Relaxed structures: R-3m PdCoO2(0001) on P63mc MoN(10-11)

12 cells of PdCoO2(0001) on 2 of MoN(10-11), with [1-210] along [1-210]; the film is strained by +2.6% and +1.8% in the plane and −0.7% along its normal. The learned potential PET-MAD placed the film on the substrate, for up to three pairs of terminations. DFT then relaxed up to 6 Å on each side of the interface, with the rest of the substrate held and the rest of the film rigid, and the same atoms of each slab alone.

The interface (24 Co, 64 Mo, 64 N, 48 O and 24 Pd atoms), relaxed in r2SCAN+rVV10:
224
Lattice="5.7333 0 0 0 15.0239 0 0 0 38.4" pbc="T T F"
N 1.433 6.749 6.668
N 4.295 6.746 6.67
N 1.428 14.258 6.67
N 4.3 14.261 6.668
Mo 1.426 1.411 7.1
Mo 4.306 1.41 7.105
Mo 0 5.321 7.112
Mo 2.861 5.331 7.099
Mo 1.439 8.922 7.105
Mo 4.292 8.923 7.1
Mo 2.867 12.833 7.112
Mo 5.727 12.843 7.099
N 1.435 3.567 7.165
N 4.299 3.567 7.163
N 1.432 11.079 7.163
N 4.301 11.079 7.165
N 2.862 0.864 8.535
N 5.729 8.376 8.535
N 0.003 0.843 8.553
Mo 2.872 2.974 8.613
Mo 5.729 2.968 8.607
N 2.869 8.354 8.553
Mo 0.005 10.486 8.613
Mo 2.862 10.48 8.607
Mo 1.398 6.71 8.782
Mo 4.336 6.71 8.784
Mo 1.469 14.222 8.784
Mo 4.265 14.222 8.782
N 2.867 5.147 9.12
N 0 12.659 9.12
N 5.732 5.105 9.175
N 2.866 12.617 9.175
N 4.297 2.624 10.3
N 1.429 2.665 10.29
N 1.431 10.136 10.3
N 4.296 10.177 10.29
Mo 2.814 1.056 10.746
Mo 5.681 8.568 10.746
Mo 0.034 1.072 10.765
Mo 1.511 4.782 10.78
Mo 4.218 4.765 10.778
Mo 2.901 8.584 10.765
Mo 1.351 12.277 10.778
Mo 4.378 12.294 10.78
N 4.296 6.913 10.973
N 1.433 6.95 10.966
N 1.429 14.425 10.973
N 4.3 14.462 10.966
N 0 4.23 12.191
N 2.867 11.742 12.191
N 2.867 4.096 12.308
N 0 11.607 12.308
Mo 2.867 6.264 12.425
Mo 0 13.776 12.425
Mo 1.318 2.552 12.475
Mo 4.416 2.552 12.475
Mo 0 6.326 12.548
Mo 1.549 10.064 12.475
Mo 4.184 10.064 12.475
Mo 2.867 13.838 12.548
N 2.867 1.019 12.81
N 0 8.531 12.81
N 0 0.886 12.929
N 2.867 8.399 12.929
N 1.432 5.869 14.053
N 4.301 5.869 14.053
N 1.435 13.381 14.053
N 4.299 13.381 14.053
Mo 1.549 0.526 14.438
Mo 4.184 0.526 14.438
Mo 0 4.211 14.411
Mo 1.318 8.038 14.438
Mo 4.416 8.038 14.438
Mo 2.867 11.723 14.411
Mo 2.867 4.326 14.488
Mo 0 11.838 14.488
N 1.432 2.661 14.675
N 4.301 2.661 14.675
N 1.435 10.173 14.675
N 4.299 10.173 14.675
N 2.881 7.468 15.912
N 5.718 14.98 15.911
N 0.016 7.374 16.005
N 2.852 14.885 16.005
Mo 2.889 2.034 16.146
Mo 5.709 9.546 16.147
Mo 5.715 2.059 16.183
Mo 1.573 5.806 16.196
Mo 4.223 5.786 16.176
Mo 2.896 9.572 16.183
Mo 1.294 13.317 16.195
Mo 4.379 13.3 16.178
N 0.025 4.239 16.582
N 2.843 11.751 16.583
N 2.891 4.167 16.665
N 5.71 11.68 16.665
N 1.44 1.705 17.737
N 1.427 9.22 17.738
N 4.332 1.648 17.77
N 4.269 9.156 17.774
Mo 0.089 0.046 18.098
Mo 2.83 0.087 18.145
Mo 0.046 7.596 18.143
Mo 2.77 7.558 18.099
Mo 1.361 3.845 18.264
Mo 4.411 3.856 18.265
Mo 1.504 11.358 18.265
Mo 4.185 11.367 18.266
N 1.433 5.951 18.384
N 4.311 5.988 18.383
N 1.435 13.467 18.384
N 4.291 13.497 18.385
Mo 4.183 1.548 19.836
Mo 1.489 1.562 19.834
N 0.019 3.209 19.809
N 2.895 3.315 19.801
Mo 1.374 9.076 19.837
Mo 4.422 9.061 19.839
N 2.847 10.72 19.808
N 5.704 10.829 19.803
Mo 0.003 5.4 19.89
Mo 2.911 5.37 19.874
Mo 2.862 12.913 19.89
Mo 5.695 12.883 19.874
N 2.848 0.033 20.239
N 5.709 0.174 20.179
N 0.019 7.541 20.239
N 2.892 7.686 20.176
Pd 0.295 3.016 21.935
Pd 3.162 2.991 21.94
Pd 2.574 10.529 21.935
Pd 5.44 10.505 21.941
Pd 5.356 0.26 22.139
Pd 1.633 5.376 22.094
Pd 4.49 5.368 22.107
Pd 3.244 7.772 22.136
Pd 1.234 12.889 22.096
Pd 4.11 12.881 22.106
Pd 2.481 0.249 22.176
Pd 0.388 7.761 22.174
O 0.673 2.912 24.04
O 3.537 2.908 24.041
O 2.195 10.425 24.04
O 5.065 10.42 24.041
O 2.182 0.399 24.145
O 5.051 0.394 24.127
O 0.686 7.911 24.144
O 3.55 7.906 24.126
O 2.11 5.422 24.151
O 4.979 5.423 24.155
O 0.758 12.934 24.152
O 3.623 12.935 24.154
Co 2.136 2.079 25.024
Co 5.005 2.076 25.018
Co 0.732 9.59 25.024
Co 3.597 9.588 25.017
Co 0.684 4.567 25.054
Co 3.551 4.567 25.053
Co 2.128 7.077 25.078
Co 4.993 7.077 25.079
Co 2.184 12.079 25.054
Co 5.05 12.079 25.053
Co 0.74 14.589 25.078
Co 3.608 14.589 25.079
O 0.71 1.254 25.979
O 3.58 1.254 25.978
O 2.12 3.724 25.972
O 4.987 3.721 25.972
O 0.693 6.234 26
O 3.559 6.233 25.998
O 2.159 8.766 25.978
O 5.021 8.766 25.978
O 0.748 11.236 25.972
O 3.615 11.232 25.972
O 2.175 13.746 26
O 5.043 13.744 25.998
Pd 0.716 1.238 27.975
Pd 3.583 1.238 27.975
Pd 2.15 3.742 27.975
Pd 5.016 3.742 27.975
Pd 0.716 6.246 27.975
Pd 3.583 6.246 27.975
Pd 2.15 8.75 27.975
Pd 5.016 8.75 27.975
Pd 0.716 11.254 27.975
Pd 3.583 11.254 27.975
Pd 2.15 13.758 27.975
Pd 5.016 13.758 27.975
O 0.715 1.243 29.941
O 3.581 1.243 29.941
O 2.148 3.747 29.941
O 5.014 3.747 29.941
O 0.715 6.251 29.941
O 3.581 6.251 29.941
O 2.148 8.755 29.941
O 5.014 8.755 29.941
O 0.715 11.259 29.941
O 3.581 11.259 29.941
O 2.148 13.763 29.941
O 5.014 13.763 29.941
Co 2.147 0.407 30.899
Co 5.014 0.407 30.899
Co 0.714 2.911 30.899
Co 3.581 2.911 30.899
Co 2.147 5.415 30.899
Co 5.014 5.415 30.899
Co 0.714 7.919 30.899
Co 3.581 7.919 30.899
Co 2.147 10.423 30.899
Co 5.014 10.423 30.899
Co 0.714 12.927 30.899
Co 3.581 12.927 30.899
O 2.148 2.075 31.739
O 5.015 2.075 31.739
O 0.715 4.579 31.739
O 3.582 4.579 31.739
O 2.148 7.083 31.739
O 5.015 7.083 31.739
O 0.715 9.587 31.739
O 3.582 9.587 31.739
O 2.148 12.091 31.739
O 5.015 12.091 31.739
O 0.715 14.595 31.739
O 3.582 14.595 31.739

The strained slab of R-3m PdCoO2(0001) alone (24 Co, 48 O and 24 Pd atoms), relaxed in r2SCAN+rVV10:
96
Lattice="5.7333 0 0 0 15.0239 0 0 0 23.04" pbc="T T F"
Pd 2.151 0.461 6.695
Pd 5.017 0.461 6.694
Pd 0.717 2.965 6.694
Pd 3.584 2.965 6.694
Pd 2.15 5.469 6.694
Pd 5.017 5.468 6.694
Pd 0.717 7.973 6.694
Pd 3.584 7.973 6.695
Pd 2.151 10.477 6.695
Pd 5.017 10.477 6.694
Pd 0.717 12.981 6.694
Pd 3.584 12.981 6.695
O 2.146 0.462 8.722
O 5.014 0.462 8.722
O 0.713 2.966 8.722
O 3.58 2.966 8.722
O 2.147 5.47 8.722
O 5.013 5.47 8.722
O 0.713 7.974 8.722
O 3.58 7.974 8.723
O 2.147 10.478 8.723
O 5.013 10.478 8.722
O 0.713 12.982 8.722
O 3.581 12.982 8.723
Co 2.147 2.128 9.655
Co 5.013 2.128 9.655
Co 0.713 4.632 9.655
Co 3.58 4.632 9.655
Co 2.146 7.136 9.655
Co 5.013 7.136 9.655
Co 0.713 9.64 9.655
Co 3.58 9.64 9.655
Co 2.146 12.145 9.655
Co 5.013 12.144 9.655
Co 0.713 14.648 9.655
Co 3.58 14.648 9.654
O 0.713 1.29 10.592
O 3.58 1.29 10.592
O 2.146 3.795 10.592
O 5.013 3.794 10.592
O 0.714 6.298 10.592
O 3.579 6.298 10.592
O 2.147 8.802 10.592
O 5.013 8.802 10.592
O 0.714 11.306 10.592
O 3.579 11.307 10.592
O 2.147 13.81 10.592
O 5.013 13.81 10.592
Pd 0.712 1.294 12.588
Pd 3.579 1.294 12.588
Pd 2.146 3.798 12.588
Pd 5.012 3.798 12.588
Pd 0.712 6.302 12.588
Pd 3.579 6.302 12.588
Pd 2.146 8.806 12.588
Pd 5.012 8.806 12.588
Pd 0.712 11.31 12.588
Pd 3.579 11.31 12.588
Pd 2.146 13.814 12.588
Pd 5.012 13.814 12.588
O 0.71 1.299 14.553
O 3.577 1.299 14.553
O 2.144 3.803 14.553
O 5.01 3.803 14.553
O 0.71 6.307 14.553
O 3.577 6.307 14.553
O 2.144 8.811 14.553
O 5.01 8.811 14.553
O 0.71 11.315 14.553
O 3.577 11.315 14.553
O 2.144 13.819 14.553
O 5.01 13.819 14.553
Co 2.143 0.463 15.511
Co 5.01 0.463 15.511
Co 0.71 2.967 15.511
Co 3.577 2.967 15.511
Co 2.143 5.471 15.511
Co 5.01 5.471 15.511
Co 0.71 7.975 15.511
Co 3.577 7.975 15.511
Co 2.143 10.479 15.511
Co 5.01 10.479 15.511
Co 0.71 12.983 15.511
Co 3.577 12.983 15.511
O 2.144 2.131 16.352
O 5.011 2.131 16.352
O 0.711 4.635 16.352
O 3.577 4.635 16.352
O 2.144 7.139 16.352
O 5.011 7.139 16.352
O 0.711 9.643 16.352
O 3.577 9.643 16.352
O 2.144 12.147 16.352
O 5.011 12.147 16.352
O 0.711 14.651 16.352
O 3.577 14.651 16.352

The interface (24 Co, 64 Mo, 64 N, 48 O and 24 Pd atoms), relaxed in r2SCAN+rVV10:
224
Lattice="5.7333 0 0 0 15.0239 0 0 0 38.4" pbc="T T F"
N 1.433 6.749 6.646
N 4.295 6.746 6.648
N 1.428 14.258 6.648
N 4.3 14.261 6.646
Mo 1.426 1.411 7.078
Mo 4.306 1.41 7.083
N 1.435 3.567 7.143
N 4.299 3.567 7.141
Mo 0 5.321 7.09
Mo 2.861 5.331 7.077
Mo 1.439 8.922 7.083
Mo 4.292 8.923 7.078
N 1.432 11.079 7.141
N 4.301 11.079 7.143
Mo 2.867 12.833 7.09
Mo 5.727 12.843 7.077
N 0.003 0.843 8.531
N 2.862 0.864 8.512
N 2.869 8.354 8.531
N 5.729 8.376 8.512
Mo 2.872 2.974 8.591
Mo 5.729 2.968 8.585
Mo 0.005 10.486 8.591
Mo 2.862 10.48 8.585
Mo 1.398 6.71 8.76
Mo 4.336 6.71 8.761
Mo 1.469 14.222 8.761
Mo 4.265 14.222 8.76
N 2.867 5.147 9.098
N 0 12.659 9.098
N 5.732 5.105 9.153
N 2.866 12.617 9.153
N 4.297 2.624 10.278
N 1.429 2.665 10.268
N 1.431 10.136 10.278
N 4.296 10.177 10.268
Mo 0.034 1.072 10.743
Mo 2.814 1.056 10.724
Mo 2.901 8.584 10.743
Mo 5.681 8.568 10.724
Mo 1.511 4.782 10.758
Mo 4.218 4.765 10.756
Mo 1.351 12.277 10.756
Mo 4.378 12.294 10.758
N 1.433 6.95 10.944
N 4.3 14.462 10.944
N 4.296 6.913 10.951
N 1.429 14.425 10.951
N 0 4.23 12.169
N 2.867 11.742 12.169
N 2.867 4.096 12.286
N 0 11.607 12.286
Mo 2.867 6.264 12.403
Mo 0 13.776 12.403
Mo 1.318 2.552 12.453
Mo 4.416 2.552 12.453
Mo 0 6.326 12.526
Mo 1.549 10.064 12.453
Mo 4.184 10.064 12.453
Mo 2.867 13.838 12.526
N 2.867 1.019 12.788
N 0 8.531 12.788
N 0 0.886 12.906
N 2.867 8.399 12.906
N 1.432 5.869 14.031
N 4.301 5.869 14.031
N 1.435 13.381 14.031
N 4.299 13.381 14.031
Mo 1.549 0.526 14.416
Mo 4.184 0.526 14.416
Mo 0 4.211 14.389
Mo 1.318 8.038 14.416
Mo 4.416 8.038 14.416
Mo 2.867 11.723 14.389
Mo 2.867 4.326 14.466
Mo 0 11.838 14.466
N 1.432 2.661 14.653
N 4.301 2.661 14.653
N 1.435 10.173 14.653
N 4.299 10.173 14.653
N 2.886 7.462 15.866
N 5.713 14.974 15.865
N 0.014 7.373 15.963
N 2.857 14.885 15.963
Mo 2.905 2.022 16.129
Mo 5.698 2.036 16.144
Mo 2.9 9.549 16.143
Mo 5.703 9.533 16.127
Mo 1.567 5.811 16.186
Mo 4.225 5.782 16.162
Mo 1.304 13.323 16.185
Mo 4.383 13.295 16.164
N 2.87 4.173 16.631
N 0.005 4.253 16.576
N 0.001 11.685 16.631
N 2.866 11.764 16.576
N 1.436 1.72 17.7
N 1.43 9.23 17.703
N 4.32 1.64 17.763
N 4.279 9.154 17.758
Mo 0.116 0.066 18.071
Mo 2.796 0.125 18.147
Mo 0.063 7.639 18.147
Mo 2.753 7.579 18.071
Mo 1.391 3.888 18.281
Mo 4.296 3.896 18.276
Mo 1.478 11.4 18.282
Mo 4.306 11.407 18.274
N 1.43 5.971 18.422
N 4.286 5.997 18.408
N 1.439 13.48 18.422
N 4.316 13.509 18.407
N 2.841 3.249 19.618
N 5.701 3.231 19.624
N 2.902 10.742 19.625
N 0.029 10.761 19.618
Mo 1.329 1.56 19.863
Mo 4.158 1.557 19.901
Mo 2.835 5.35 19.933
Mo 5.662 5.365 19.923
Mo 1.541 9.069 19.863
Mo 4.444 9.067 19.897
Mo 0.034 12.86 19.933
Mo 2.941 12.875 19.921
N 2.818 0.092 20.144
N 5.651 0.144 20.067
N 0.06 7.608 20.145
N 2.958 7.656 20.069
O 0.875 1.949 21.918
O 3.726 1.966 21.914
O 2.251 4.67 21.882
O 5.119 4.676 21.877
O 1.995 9.461 21.917
O 4.877 9.476 21.914
O 0.618 12.182 21.881
O 3.483 12.188 21.876
O 0.745 6.969 22.196
O 3.602 6.961 22.17
O 2.124 14.483 22.195
O 5 14.473 22.17
Co 0.815 3.698 22.851
Co 3.681 3.702 22.854
Co 2.054 11.21 22.851
Co 4.922 11.213 22.853
Co 2.226 1.159 22.969
Co 5.098 1.154 22.952
Co 0.643 8.671 22.968
Co 3.505 8.666 22.952
Co 3.564 13.702 23.049
Co 2.175 6.186 23.054
Co 5.039 6.19 23.05
Co 0.695 13.699 23.053
O 2.251 2.883 23.806
O 5.117 2.875 23.801
O 0.618 10.394 23.806
O 3.486 10.387 23.8
O 0.771 0.376 23.936
O 3.648 0.376 23.933
O 0.754 5.27 23.899
O 3.625 5.27 23.9
O 2.098 7.887 23.936
O 4.955 7.888 23.933
O 2.115 12.782 23.898
O 4.978 12.782 23.899
Pd 2.2 2.864 25.84
Pd 5.068 2.862 25.837
Pd 0.669 10.376 25.839
Pd 3.535 10.374 25.837
Pd 0.745 0.364 25.892
Pd 3.617 0.363 25.89
Pd 0.741 5.309 25.876
Pd 3.61 5.309 25.877
Pd 2.124 7.876 25.892
Pd 4.985 7.876 25.89
Pd 2.128 12.821 25.876
Pd 4.992 12.821 25.876
O 0.717 0.346 27.86
O 3.584 0.346 27.86
O 2.151 2.85 27.86
O 5.017 2.85 27.86
O 0.717 5.354 27.86
O 3.584 5.354 27.86
O 2.151 7.858 27.86
O 5.017 7.858 27.86
O 0.717 10.362 27.86
O 3.584 10.362 27.86
O 2.151 12.866 27.86
O 5.017 12.866 27.86
Co 0.717 2.012 28.792
Co 3.584 2.012 28.792
Co 2.15 4.516 28.792
Co 5.017 4.516 28.792
Co 0.717 7.02 28.792
Co 3.584 7.02 28.792
Co 2.15 9.524 28.792
Co 5.017 9.524 28.792
Co 0.717 12.028 28.792
Co 3.584 12.028 28.792
Co 2.15 14.532 28.792
Co 5.017 14.532 28.792
O 2.151 1.175 29.708
O 5.018 1.175 29.708
O 0.718 3.679 29.708
O 3.585 3.679 29.708
O 2.151 6.183 29.708
O 5.018 6.183 29.708
O 0.718 8.687 29.708
O 3.585 8.687 29.708
O 2.151 11.191 29.708
O 5.018 11.191 29.708
O 0.718 13.695 29.708
O 3.585 13.695 29.708
Pd 2.163 1.188 31.756
Pd 5.03 1.188 31.756
Pd 0.73 3.692 31.756
Pd 3.596 3.692 31.756
Pd 2.163 6.196 31.756
Pd 5.03 6.196 31.756
Pd 0.73 8.7 31.756
Pd 3.596 8.7 31.756
Pd 2.163 11.204 31.756
Pd 5.03 11.204 31.756
Pd 0.73 13.708 31.756
Pd 3.596 13.708 31.756

The strained slab of R-3m PdCoO2(0001) alone (24 Co, 48 O and 24 Pd atoms), relaxed in r2SCAN+rVV10:
96
Lattice="5.7333 0 0 0 15.0239 0 0 0 23.04" pbc="T T F"
O 0.716 2.016 6.675
O 3.582 2.015 6.675
O 2.149 4.52 6.674
O 5.015 4.52 6.675
O 0.716 7.024 6.675
O 3.582 7.023 6.674
O 2.149 9.527 6.675
O 5.015 9.528 6.675
O 0.716 12.032 6.675
O 3.582 12.031 6.675
O 2.149 14.536 6.675
O 5.015 14.536 6.675
Co 2.149 1.179 7.533
Co 5.016 1.18 7.533
Co 0.716 3.684 7.532
Co 3.582 3.683 7.533
Co 2.149 6.187 7.533
Co 5.016 6.188 7.532
Co 0.716 8.691 7.532
Co 3.582 8.691 7.533
Co 2.149 11.195 7.533
Co 5.016 11.196 7.533
Co 0.716 13.7 7.532
Co 3.582 13.699 7.533
O 0.716 0.341 8.489
O 3.582 0.341 8.488
O 2.149 2.845 8.489
O 5.016 2.846 8.488
O 0.716 5.35 8.489
O 3.583 5.349 8.489
O 2.149 7.853 8.489
O 5.016 7.853 8.489
O 0.716 10.357 8.489
O 3.582 10.357 8.488
O 2.149 12.861 8.489
O 5.016 12.862 8.489
Pd 0.715 0.343 10.463
Pd 3.581 0.343 10.463
Pd 2.148 2.847 10.463
Pd 5.015 2.847 10.463
Pd 0.715 5.351 10.463
Pd 3.581 5.351 10.463
Pd 2.148 7.855 10.463
Pd 5.015 7.855 10.463
Pd 0.715 10.359 10.463
Pd 3.581 10.359 10.463
Pd 2.148 12.863 10.463
Pd 5.015 12.863 10.463
O 0.713 0.343 12.459
O 3.58 0.343 12.459
O 2.147 2.847 12.459
O 5.013 2.847 12.459
O 0.713 5.351 12.459
O 3.58 5.351 12.459
O 2.147 7.855 12.459
O 5.013 7.855 12.459
O 0.713 10.359 12.459
O 3.58 10.359 12.459
O 2.147 12.863 12.459
O 5.013 12.863 12.459
Co 0.713 2.009 13.39
Co 3.58 2.009 13.39
Co 2.146 4.513 13.39
Co 5.013 4.513 13.39
Co 0.713 7.017 13.39
Co 3.58 7.017 13.39
Co 2.146 9.521 13.39
Co 5.013 9.521 13.39
Co 0.713 12.025 13.39
Co 3.58 12.025 13.39
Co 2.146 14.529 13.39
Co 5.013 14.529 13.39
O 2.147 1.172 14.307
O 5.014 1.172 14.307
O 0.714 3.676 14.307
O 3.581 3.676 14.307
O 2.147 6.18 14.307
O 5.014 6.18 14.307
O 0.714 8.684 14.307
O 3.581 8.684 14.307
O 2.147 11.188 14.307
O 5.014 11.188 14.307
O 0.714 13.692 14.307
O 3.581 13.692 14.307
Pd 2.159 1.186 16.355
Pd 5.026 1.186 16.355
Pd 0.726 3.69 16.355
Pd 3.592 3.69 16.355
Pd 2.159 6.194 16.355
Pd 5.026 6.194 16.355
Pd 0.726 8.698 16.355
Pd 3.592 8.698 16.355
Pd 2.159 11.202 16.355
Pd 5.026 11.202 16.355
Pd 0.726 13.706 16.355
Pd 3.592 13.706 16.355
